Relaxed crystal structures

AlO(OH) (Pca21), relaxed in r2SCAN:
{"group": "Pca2_1", "cell": {"a": 5.493, "b": 4.221, "c": 4.86}, "sites": [["Al", "4a", 0.8852, 0.7241, 0.25], ["O", "4a", 0.139, -0.0016, 0.4268], ["O", "4a", 0.3667, 0.4999, 0.5793], ["H", "4a", 0.2342, 0.8061, 0.4927]]}

Al3O4(OH) (Cc), relaxed in r2SCAN:
{"group": "Cc", "cell": {"a": 11.918, "b": 4.739, "c": 5.123, "beta": 102.99}, "sites": [["Al", "4a", 0.004, 0.7352, 0.007], ["Al", "4a", 0.1934, 0.7507, 0.4397], ["Al", "4a", 0.8086, 0.7464, 0.567], ["O", "4a", 0.9583, 0.0997, 0.1466], ["O", "4a", 0.0481, 0.4024, 0.8561], ["O", "4a", 0.1581, 0.0966, 0.5761], ["O", "4a", 0.8469, 0.4042, 0.4298], ["O", "4a", 0.2539, 0.5572, 0.7529], ["H", "4a", 0.9983, 0.2267, 0.0277]]}

Al3O4(OH) (C2), relaxed in r2SCAN:
{"group": "C2", "cell": {"a": 11.921, "b": 4.742, "c": 5.123, "beta": 103.04}, "sites": [["Al", "4c", 0.7514, 0.745, 0.2365], ["Al", "4c", 0.9436, 0.7584, 0.6871], ["Al", "4c", 0.5586, 0.7539, 0.8145], ["O", "4c", 0.7059, 0.103, 0.3966], ["O", "4c", 0.7959, 0.4047, 0.1046], ["O", "4c", 0.9057, 0.1001, 0.8226], ["O", "4c", 0.5945, 0.4077, 0.6767], ["O", "2a", 0, 0.5626, 0], ["O", "2b", 0, 0.4482, 0.5], ["H", "4c", 0.7463, 0.2312, 0.2805]]}

Al3O4(OH) (Cc), relaxed in r2SCAN:
{"group": "Cc", "cell": {"a": 12.87, "b": 4.697, "c": 4.893, "beta": 98.39}, "sites": [["Al", "4a", 0.003, 0.7841, 0.008], ["Al", "4a", 0.1771, 0.7631, 0.5802], ["Al", "4a", 0.8001, 0.7609, 0.5594], ["O", "4a", 0.9329, 0.9064, 0.6661], ["O", "4a", 0.0279, 0.5963, 0.3727], ["O", "4a", 0.1255, 0.9043, 0.908], ["O", "4a", 0.8059, 0.5813, 0.2278], ["O", "4a", 0.2303, 0.5512, 0.3142], ["H", "4a", 0.982, 0.7157, 0.4822]]}

Al3O4(OH) (C2/c), relaxed in r2SCAN:
{"group": "C2/c", "cell": {"a": 11.906, "b": 4.732, "c": 5.104, "beta": 102.77}, "sites": [["Al", "4d", 0.25, 0.25, 0.5], ["Al", "8f", 0.942, 0.7522, 0.9364], ["O", "8f", 0.7061, 0.1027, 0.6414], ["O", "8f", 0.9057, 0.0974, 0.073], ["O", "4e", 0, 0.5573, 0.25], ["H", "4c", 0.25, 0.25, 0]]}
